Relaxed structures: amorphous In55Al29Zn16 oxide

A learned potential made each cell by melting and quenching, and DFT then relaxed it at 0 K.

A cell of the glass, with its volume free (Al12In22O58Zn7), relaxed in r2SCAN+rVV10:
99
Lattice="10.8048 0 0 0 10.8048 0 0 0 10.8048" pbc="T T T"
In 9.627 3.23 0.104
Al 1.91 9.667 0.112
O 0.844 2.269 0.216
O 3.612 3.43 0.229
Zn 8.951 10.739 0.165
O 2.065 6.431 0.477
O 2.893 0.266 0.607
O 5.663 1.022 0.643
In 10.663 6.327 0.624
O 7.553 3.439 0.66
O 8.329 9.107 1.173
O 4.851 8.474 1.298
Al 1.893 1.526 1.42
O 9.982 4.655 1.582
O 9.037 1.253 1.671
In 7.065 5.122 1.682
O 1.967 8.784 1.675
In 4.658 10.514 1.845
In 7.053 1.871 1.927
O 5.044 5.822 2.02
In 4.009 4.013 2.194
Al 2.136 6.946 2.163
O 0.976 0.46 2.55
O 3.048 2.228 2.603
O 0.392 6.973 2.632
O 8.01 6.623 2.714
Al 4.915 7.404 2.699
O 2.272 5.101 2.809
O 6.067 3.511 3.031
In 7.68 8.868 3.047
O 6.397 0.211 3.118
Al 1.813 9.835 3.105
Zn 0.324 4.76 3.174
Zn 9.959 0.756 3.266
O 3.315 7.416 3.515
O 3.461 10.317 3.674
O 5.884 8.251 3.848
O 9.51 4.48 4.237
Zn 3.607 1.557 4.264
Al 8.603 5.991 4.258
Al 0.294 7.497 4.311
O 8.697 10.199 4.295
O 0.93 9.136 4.463
Zn 2.924 5.743 4.63
O 9.43 7.482 4.811
O 10.455 1.508 4.981
O 0.962 6.007 5.015
In 6.99 0.619 5.145
In 6.129 3.83 5.172
O 7.207 5.682 5.249
In 4.235 8.831 5.217
O 5.227 1.876 5.345
O 4.257 4.673 5.463
O 2.525 1.831 5.861
In 9.736 3.219 5.908
In 0.982 0.336 6.093
O 7.704 2.681 6.132
In 9.175 9.226 6.102
O 5.597 10.127 6.136
O 5.122 7.421 6.427
Al 6.729 6.759 6.569
O 2.58 6.893 6.631
O 2.835 9.968 6.589
Al 1.092 5.755 6.799
O 8.103 0.133 6.916
In 4.282 0.778 6.999
O 10.362 4.799 7.043
O 7.83 8.008 7.077
In 4.207 5.684 7.317
O 0.077 9.577 7.263
Al 2.11 2.705 7.373
O 2.175 4.442 7.538
O 0.577 1.859 7.646
O 6.337 5.549 7.765
In 1.893 8.462 7.771
O 0.365 6.907 7.999
In 6.671 9.627 7.989
In 7.624 1.875 8.228
O 3.298 1.985 8.44
O 5.791 0.695 8.505
Al 10.003 5.584 8.662
O 6.21 3.24 9.019
O 8.649 4.522 9.094
Zn 10.095 8.86 9.054
Al 6.936 4.822 9.255
O 3.888 5.774 9.326
Zn 0.295 1.159 9.425
O 5.83 8.395 9.385
O 8.35 9.633 9.386
O 9.129 1.578 9.65
O 2.726 8.786 9.632
In 4.769 2.055 9.927
O 0.276 4.79 9.872
O 9.51 7.079 9.894
In 2.299 4.645 10.018
O 0.343 10.115 10.221
In 4.267 7.492 10.32
In 7.574 7.928 10.444
O 6.725 6.011 10.587

A cell of the glass, with its volume free (Al12In24O60Zn6), relaxed in r2SCAN+rVV10:
102
Lattice="10.8506 0 0 0 10.8506 0 0 0 10.8506" pbc="T T T"
O 9.723 0.861 0.006
O 8.713 3.216 0.204
In 4.37 7.382 0.154
O 6.898 0.61 0.444
O 3.451 2.85 0.435
O 8.142 8.78 0.49
In 5.251 1.758 1.002
Al 10.173 2.436 0.995
In 7.596 4.817 1.043
O 2.287 7.321 1.056
O 5.456 8.868 1.094
In 0.958 5.41 1.168
Al 2.31 0.221 1.491
O 5.885 3.648 1.519
O 6.344 6.484 1.495
Zn 0.379 8.537 1.531
In 8.591 10.741 1.529
O 4.02 0.246 1.611
Zn 3.973 4.52 1.69
O 10.339 6.806 1.827
Al 7.04 8.149 1.76
O 10.572 3.83 2.14
O 1.442 1.514 2.33
O 1.692 9.692 2.392
O 9.432 1.547 2.474
O 2.281 4.761 2.573
O 7.127 9.798 2.701
Zn 2.625 7.852 2.948
O 9.839 9.579 2.899
In 5.094 10.102 3.041
O 5.649 1.74 3.32
O 7.636 4.415 3.269
O 7.872 7.395 3.298
Al 6.07 3.488 3.464
In 0.273 0.206 3.61
In 1.503 3.2 3.645
O 4.764 4.799 3.55
O 4.511 8.088 3.638
In 6.112 6.345 3.675
In 9.318 3.19 3.834
In 10.217 6.568 3.859
O 1.295 7.312 4.292
In 8.3 9.155 4.378
O 3.713 10.737 4.624
O 0.109 1.949 4.764
O 10.718 4.687 4.798
O 6.265 9.452 5.096
In 4.612 1.703 5.171
O 2.954 2.987 5.224
O 5.826 3.504 5.382
O 0.846 10.09 5.403
O 8.331 2.539 5.515
Al 4.869 8.342 5.475
O 9.451 7.576 5.551
In 4.083 4.758 5.732
O 5.328 6.624 5.673
Al 2.539 10.051 5.717
Al 1.805 7.241 5.97
O 3.14 8.395 5.952
O 8.797 10.467 5.993
O 2.125 5.538 6.333
Al 0.611 4.566 6.446
Zn 7.383 3.797 6.605
In 9.799 1.713 6.68
In 6.817 10.41 6.888
O 5.412 1.134 7.006
O 7.606 5.694 7.006
Al 9.092 6.606 7.024
In 10.337 9.339 6.96
O 0.621 3.017 7.28
O 5.261 8.821 7.277
O 2.864 10.658 7.35
O 0.946 7.888 7.382
Zn 1.722 1.45 7.514
O 10.287 5.4 7.464
O 4.756 4.965 7.778
In 5.965 6.689 7.811
O 0.015 0.323 7.95
O 9.015 7.996 8.119
O 8.656 2.878 8.193
Al 3.87 9.444 8.234
Al 4.659 1.289 8.584
O 7.618 10.684 8.74
O 3.095 2.232 8.775
O 3.305 8.132 9.226
In 9.904 4.257 9.297
O 4.674 10.567 9.338
In 1.43 7.468 9.412
In 4.378 3.992 9.518
O 5.709 2.358 9.569
O 6.075 7.592 9.627
In 7.883 1.703 9.738
Zn 0.142 10.698 9.854
O 8.403 5.624 10.12
O 0.344 5.863 10.066
In 9.216 7.481 10.148
In 6.431 9.635 10.144
Al 2.111 2.204 10.357
O 0.069 8.785 10.375
O 0.561 3.039 10.523
O 1.84 0.488 10.652
O 3.856 5.434 10.797

A cell of the glass, with its volume free (Al12In22O58Zn7), relaxed in r2SCAN+rVV10:
99
Lattice="10.7705 0 0 0 10.7705 0 0 0 10.7705" pbc="T T T"
O 2.46 0.931 0.037
In 1.926 4.661 0.11
O 7.179 8.907 0.171
In 3.383 9.821 0.182
O 0.029 5.834 0.398
O 1.768 8.654 0.744
O 10.375 0.764 0.757
O 4.452 7.93 0.937
Al 6.117 1.185 0.964
O 1.341 2.936 1.201
In 7.13 4.424 1.159
O 4.858 0.021 1.338
O 8.236 6.278 1.49
O 7.617 0.489 1.575
O 5.783 2.707 1.838
Zn 2.772 1.557 1.862
Al 9.95 6.26 1.889
In 6.039 9.111 1.859
O 2.672 5.311 2.082
O 8.647 3.47 2.166
O 5.639 5.623 2.159
In 0.732 9.446 2.33
In 9.339 1.502 2.458
O 10.169 7.82 2.668
In 3.44 7.216 2.787
O 2.094 0.134 2.989
In 1.296 3.821 3.104
In 4.428 4.224 3.101
Zn 7.121 6.583 3.155
O 10.516 5.261 3.275
O 3.061 2.742 3.412
O 7.275 8.478 3.414
O 4.607 8.835 3.541
O 10.084 10.524 3.492
Zn 6.315 2.02 3.619
O 10.714 2.492 3.939
O 1.864 8.155 3.919
Zn 9.072 8.937 4.106
O 8.094 1.852 4.346
Zn 0.263 6.882 4.282
In 9.042 3.902 4.372
In 3.45 10.379 4.432
O 5.326 0.599 4.511
O 7.544 5.308 4.471
O 3.992 5.901 4.487
Zn 0.437 0.802 4.816
O 5.478 3.364 4.854
In 6.101 9.233 5.107
O 10.158 8.159 5.624
O 8.054 9.818 5.65
Al 8.26 0.792 5.728
In 5.873 5.206 5.749
O 1.279 5.899 5.732
O 1.837 10.599 5.844
Al 3.036 5.993 5.976
O 6.038 7.383 6.036
In 1.359 8.521 6.102
In 5.145 1.846 6.325
O 9.886 0.862 6.412
O 9.67 4.138 6.373
O 4.561 9.819 6.457
O 3.061 7.543 6.814
O 6.983 1.076 6.865
O 3.819 4.747 6.902
Al 0.281 5.07 6.935
O 1.251 3.645 7.316
O 3.389 1.846 7.392
O 6.924 5.456 7.529
In 9.363 9.452 7.452
Al 6.756 7.177 7.6
Al 4.21 8.583 7.665
In 10.227 2.47 7.814
Al 2.909 3.52 7.793
In 2.143 0.217 7.97
O 5.934 3.01 8.05
O 0.652 9.085 8.034
O 8.165 7.927 8.224
O 0.01 5.943 8.464
Al 7.249 1.496 8.568
O 5.346 7.59 8.629
O 8.35 2.886 8.727
Al 7.14 4.243 8.738
O 8.43 0.12 8.817
O 0.606 1.115 8.912
O 3.327 9.521 8.887
O 3.161 3.609 9.546
Zn 4.853 2.846 9.681
In 0.949 7.727 9.718
Al 10.083 4.951 9.766
O 8.352 5.213 9.829
O 0.103 3.418 9.852
O 2.601 6.37 9.858
O 6.172 1.439 10.029
O 5.892 4.681 10.171
In 4.632 6.427 10.244
In 8.252 7.306 10.273
O 9.919 8.508 10.472
Al 0.803 1.782 10.589
In 8.82 10.308 10.745

A cell of the glass, with its volume free (Al12In22O57Zn6), relaxed in r2SCAN+rVV10:
97
Lattice="10.7894 0 0 0 10.7894 0 0 0 10.7894" pbc="T T T"
O 2.766 3.423 0.151
O 7.564 9.445 0.197
O 3.121 0.494 0.536
O 5.572 1.279 0.491
O 10.465 3.31 0.64
Zn 7.93 7.622 0.594
O 1.985 8.115 0.568
O 8.335 1.212 0.788
O 0.905 5.392 0.849
O 10.662 10.674 0.892
O 9.62 7.002 1.038
In 5.019 7.794 1.137
Al 1.433 3.697 1.263
In 1.722 10.04 1.273
O 7.726 3.96 1.416
In 3.846 2.241 1.545
In 9.507 5.052 1.504
In 6.828 0.066 1.834
In 10.09 1.613 1.873
In 2.049 6.637 2.023
O 6.76 6.978 1.971
O 1.359 2.142 2.205
O 5.127 3.861 2.365
O 4.01 6.618 2.643
O 5.345 9.424 2.574
O 2.415 4.426 2.769
Al 6.811 3.61 2.872
Al 4.07 4.948 3.225
O 6.744 1.892 3.315
O 7.959 9.921 3.317
O 2.139 9.911 3.371
O 3.747 1.485 3.507
O 9.891 4.604 3.479
In 6.944 8.123 3.682
O 10.248 0.968 3.828
O 1.039 6.673 3.766
Zn 4.082 10.131 3.859
In 1.645 1.139 4.111
Al 9.302 10.397 4.332
O 7.287 4.534 4.352
In 1.002 4.617 4.383
O 10.278 8.984 4.52
Al 8.842 5.369 4.678
O 8.486 7.08 4.823
In 5.328 1.946 4.862
In 1.384 8.366 4.851
O 4.367 4.524 4.95
O 5.681 7.316 5.077
O 1.386 2.805 5.306
O 4.796 0.081 5.518
Zn 6.114 5.524 5.622
O 3.173 8.575 5.8
Al 9.256 8.284 5.974
O 8.728 10.09 6.016
O 1.9 5.452 6.072
O 9.582 4.877 6.204
O 1.6 0.223 6.401
Al 4.605 7.742 6.363
O 9.133 1.938 6.462
Al 3.46 4.833 6.459
O 5.998 2.671 6.726
O 0.132 7.834 6.697
In 0.476 2.012 6.998
In 7.994 3.506 7.072
In 3.639 10.355 7.149
O 4.417 6.152 7.192
Al 8.746 0.452 7.331
O 7.064 5.357 7.44
In 0.367 5.751 7.421
O 8.274 7.971 7.458
O 5.154 8.829 7.59
O 3.531 3.633 7.734
In 0.667 9.532 7.911
Al 4.905 2.603 8.148
O 10.296 0.474 8.297
O 0.711 3.637 8.302
Al 8.189 6.485 8.313
O 7.665 0.08 8.647
O 4.448 0.975 8.657
O 2.539 9.458 8.719
In 6.672 9.046 8.938
In 5.457 5.613 9.036
O 9.659 5.768 9.012
O 1.753 6.249 8.985
O 8.403 3.013 9.055
Zn 2.373 4.307 9.288
O 5.618 3.571 9.451
Zn 3.102 7.819 9.492
O 10.317 8.783 9.483
Zn 10.066 3.72 9.563
O 7.056 6.935 9.623
In 9.24 10.47 10.191
Al 4.463 0.196 10.266
In 0.25 7.051 10.301
O 4.95 9.305 10.341
O 4.241 6.554 10.386
In 7.127 2.663 10.616

A cell of the glass, with its volume free (Al11In23O58Zn7), relaxed in r2SCAN+rVV10:
99
Lattice="10.7868 0 0 0 10.7868 0 0 0 10.7868" pbc="T T T"
O 5.167 2.329 0.091
O 0.742 6.424 0.134
O 2.303 0.989 0.19
Al 7.704 4.421 0.271
Al 9.881 7.034 0.296
In 0.345 1.654 0.532
In 1.716 4.5 0.625
O 6.08 5.094 0.684
O 8.74 5.763 0.7
Zn 2.429 7.426 0.685
Al 3.715 1.729 0.961
O 7.375 10.77 0.989
Zn 5.549 9.808 1.222
O 8.153 3.172 1.439
In 7.009 6.92 1.623
O 9.325 8.157 1.609
In 6.58 1.805 1.751
O 3.085 3.146 1.805
O 10.597 0.213 1.942
O 0.381 3.296 1.915
O 2.831 5.828 1.912
O 4.711 0.647 1.975
O 1.874 8.271 2.315
In 8.789 10.141 2.392
In 4.489 4.621 2.601
O 6.343 8.698 2.666
In 9.479 4.164 2.826
In 1.484 10.152 2.859
O 5.657 2.958 3.234
O 5.56 6.353 3.2
O 8.323 5.938 3.259
Zn 9.65 7.34 3.341
O 7.455 0.753 3.609
O 2.415 1.041 3.594
In 1.697 3.094 3.698
In 1.98 6.524 3.757
Zn 4.347 0.856 3.88
Al 5.033 8.047 3.854
O 0.448 4.9 4.064
O 3.206 4.467 4.347
O 8.916 9.11 4.326
O 4.794 9.813 4.406
O 8.963 3.145 4.522
O 3.531 7.51 4.673
In 6.955 2.589 4.789
O 0.145 7.303 4.778
In 6.9 9.842 4.756
In 7.067 6.069 4.91
O 0.859 9.963 4.856
O 0.617 2.181 5.276
O 6.172 7.883 5.371
Al 10.397 8.903 5.368
O 6.084 4.409 5.655
In 1.962 0.657 5.807
O 4.038 1.681 5.754
Al 9.735 2.354 5.952
In 10.61 5.321 6.102
In 4.074 4.107 6.278
O 8.568 5.768 6.348
O 6.352 0.187 6.438
O 9.36 0.717 6.611
In 4.292 8.04 6.589
O 7.763 2.508 6.69
Al 4.643 0.404 6.877
O 3.338 9.952 6.913
O 2.13 4.146 7.028
O 10.185 8.791 7.063
O 10.198 3.511 7.269
O 4.047 6.103 7.313
Al 7.697 0.801 7.423
In 7.348 4.439 7.549
O 0.657 6.466 7.702
O 1.391 0.936 7.886
Zn 1.295 2.854 8.095
O 5.332 3.684 8.225
O 5.454 8.723 8.216
In 10.382 10.605 8.218
Al 0.045 7.91 8.432
O 8.208 10.021 8.438
O 4.278 1.063 8.47
In 2.355 5.71 8.469
O 6.71 6.167 8.601
In 7.483 8.069 8.748
O 6.958 1.415 8.914
Zn 9.656 3.088 9.149
Al 5.428 2.18 9.158
O 1.037 9.202 9.161
In 2.715 10.574 9.216
O 8.013 3.883 9.463
O 9.453 7.668 9.503
In 5.04 5.358 9.589
O 9.784 1.13 9.796
Al 4.84 8.381 9.814
O 0.639 3.318 9.938
O 3.156 4.458 9.891
O 3.639 7.099 9.931
Zn 8.003 0.312 10.07
O 4.068 9.693 10.624
O 6.362 8.095 10.711

A cell of the glass, with its volume free (Al12In22O57Zn6), relaxed in r2SCAN+rVV10:
97
Lattice="10.7118 0 0 0 10.7118 0 0 0 10.7118" pbc="T T T"
In 2.438 3.28 0.135
O 6.38 10.074 0.175
O 7.08 2.326 0.355
O 1.242 6.908 0.378
O 1.578 9.753 0.445
O 4.922 5.789 0.654
O 7.736 7.667 0.845
Al 0.614 5.409 1
Zn 4.951 9.139 1.29
O 4.169 0.349 1.41
O 1.824 1.802 1.436
In 5.779 4.029 1.396
In 8.161 9.712 1.396
Al 2.38 0.188 1.513
O 3.515 7.883 1.645
O 1.941 4.524 1.747
In 8.325 5.878 1.68
Zn 8.246 2.189 1.953
In 1.483 8.224 1.973
O 10.25 5.7 2.347
Zn 4.598 6.568 2.526
O 7.617 4.017 2.568
O 7.485 0.62 2.865
O 9.898 2.212 2.923
In 1.126 3.022 2.949
O 5.093 2.896 3.038
O 6.473 6.208 2.979
O 1.995 10.06 2.997
O 9.227 8.787 3.056
In 5.293 0.819 3.309
O 5.718 9.314 3.31
O 0.893 7.702 3.897
In 7.362 7.973 3.941
O 3.576 5.859 3.95
Al 7.237 4.875 4.163
Al 9.45 2.699 4.534
O 2.469 2.851 4.465
In 10.523 5.933 4.524
O 8.458 6.153 4.456
In 4.179 3.994 4.607
Al 10.208 8.761 4.672
Al 2.239 10.122 4.709
O 3.74 0.326 4.8
Zn 7.995 0.269 4.809
O 0.019 3.872 4.804
Zn 2.564 7.013 5.006
O 8.067 3.552 5.152
O 0.545 10.123 5.268
O 5.922 4.839 5.361
O 6.211 0.726 5.498
O 8.576 9.237 5.466
In 5.052 9.551 5.528
O 6.124 7.858 5.625
O 9.397 1.398 5.686
O 2.876 8.772 5.811
O 1.673 5.641 6.071
O 10.364 7.484 6.059
In 1.625 3.538 6.257
Al 10.601 0.456 6.533
O 3.9 3.307 6.74
In 6.153 6.272 6.826
O 1.261 1.553 6.866
In 8.565 4.035 7.092
In 5.41 1.652 7.17
In 8.816 8.147 7.368
O 8.098 5.968 7.491
Al 2.992 8.945 7.646
O 10.702 4.288 7.707
O 4.648 9.56 7.65
In 0.797 6.401 7.827
O 9.789 10.379 7.888
Al 2.184 1.155 8.339
O 6.464 3.327 8.26
O 1.885 10.144 8.306
O 2.506 7.468 8.392
O 7.113 8.291 8.538
O 6.52 0.469 8.623
In 4.389 4.117 8.635
O 5.156 6.013 8.557
O 3.892 1.44 8.7
O 8.948 2.713 8.901
O 10.245 7.68 8.86
Al 5.875 9.447 9.015
Zn 8.434 0.515 9.063
Al 10.613 3.338 9.227
O 1.243 2.203 9.399
O 2.588 4.859 9.423
In 0.232 9.484 9.611
Al 7.51 3.392 9.729
O 4.841 8.323 10.032
In 6.478 6.828 10.06
In 3.287 6.831 10.291
In 5.328 1.156 10.463
O 4.54 3.111 10.621
O 10.56 4.299 10.635
O 7.465 4.95 10.553
O 9.348 10.496 10.611
